Relaxed crystal structures

Mg2Si (Pnma), relaxed in PBE:
{"group": "Pnma", "cell": {"a": 7.025, "b": 4.208, "c": 8.04}, "sites": [["Mg", "4c", 0.3598, 0.25, 0.4393], ["Mg", "4c", 0.4686, 0.25, 0.8349], ["Si", "4c", 0.247, 0.25, 0.1255]]}

Mg2Si (P63/mmc), relaxed in PBE:
{"group": "P6_3/mmc", "cell": {"a": 4.648, "c": 6.046}, "sites": [["Mg", "2a", 0, 0, 0], ["Mg", "2d", "1/3", "2/3", 0.75], ["Si", "2c", "1/3", "2/3", 0.25]]}

Mg2Si (P-62m), relaxed in PBE:
{"group": "P-62m", "cell": {"a": 7.067, "c": 4.101}, "sites": [["Mg", "3f", 0.2566, 0, 0], ["Mg", "3g", 0.5943, 0, 0.5], ["Si", "2c", "1/3", "2/3", 0], ["Si", "1b", 0, 0, 0.5]]}

Mg2Si (I4/mcm), relaxed in PBE:
{"group": "I4/mcm", "cell": {"a": 6.635, "c": 5.365}, "sites": [["Mg", "8h", 0.162, 0.662, 0], ["Si", "4a", 0, 0, 0.25]]}

Mg2Si (Cmmm), relaxed in PBE:
{"group": "Cmmm", "cell": {"a": 13.145, "b": 4.324, "c": 4.018}, "sites": [["Si", "4g", 0.3449, 0, 0], ["Mg", "4h", 0.175, 0, 0.5], ["Mg", "2c", 0.5, 0, 0.5], ["Mg", "2a", 0, 0, 0]]}

Mg2Si (P31m), relaxed in PBE:
{"group": "P31m", "cell": {"a": 8.034, "c": 6.083}, "sites": [["Mg", "3c", 0.3266, 0, 0], ["Mg", "3c", 0.3399, 0, 0.5005], ["Mg", "3c", 0.6667, 0, 0.2502], ["Si", "3c", 0.6669, 0, 0.7502], ["Mg", "1a", 0, 0, 0.7271], ["Si", "1a", 0, 0, 0.2427], ["Mg", "2b", "1/3", "2/3", 0.7621], ["Si", "2b", "1/3", "2/3", 0.254]]}

Mg2Si (Cmc21), relaxed in PBE:
{"group": "Cmc2_1", "cell": {"a": 4.186, "b": 24.401, "c": 7.085}, "sites": [["Mg", "4a", 0, 0.9709, -0.075], ["Mg", "4a", 0, 0.355, 0], ["Mg", "4a", 0, 0.6803, 1.0219], ["Mg", "4a", 0, 0.1051, 0.8096], ["Mg", "4a", 0, 0.4418, 0.5884], ["Mg", "4a", 0, 0.7743, 0.7992], ["Si", "4a", 0, 0.1213, 0.1982], ["Si", "4a", 0, 0.4558, 0.2008], ["Si", "4a", 0, 0.7897, 0.1897]]}

Mg2Si (I4/mmm), relaxed in PBE:
{"group": "I4/mmm", "cell": {"a": 3.038, "c": 12.577}, "sites": [["Si", "2a", 0, 0, 0], ["Mg", "4e", 0, 0, 0.3462]]}

Mg2Sn (I4/mmm), relaxed in PBE:
{"group": "I4/mmm", "cell": {"a": 3.849, "c": 9.7}, "sites": [["Sn", "2a", 0, 0, 0], ["Mg", "4e", 0, 0, 0.3363]]}

Mg2Si (P6222), relaxed in PBE:
{"group": "P6_222", "cell": {"a": 5.379, "c": 14.156}, "sites": [["Si", "3b", 0, 0, 0.5], ["Si", "3d", 0.5, 0, 0.5], ["Mg", "6f", 0.5, 0, 0.1074], ["Mg", "6i", 0.1671, 0.3342, 0]]}

Mg2Si (Cmcm), relaxed in PBE:
{"group": "Cmcm", "cell": {"a": 3.984, "b": 13.464, "c": 4.325}, "sites": [["Si", "4c", 0, 0.1061, 0.25], ["Mg", "4c", 0, 0.7519, 0.25], ["Mg", "4c", 0, 0.4268, 0.25]]}
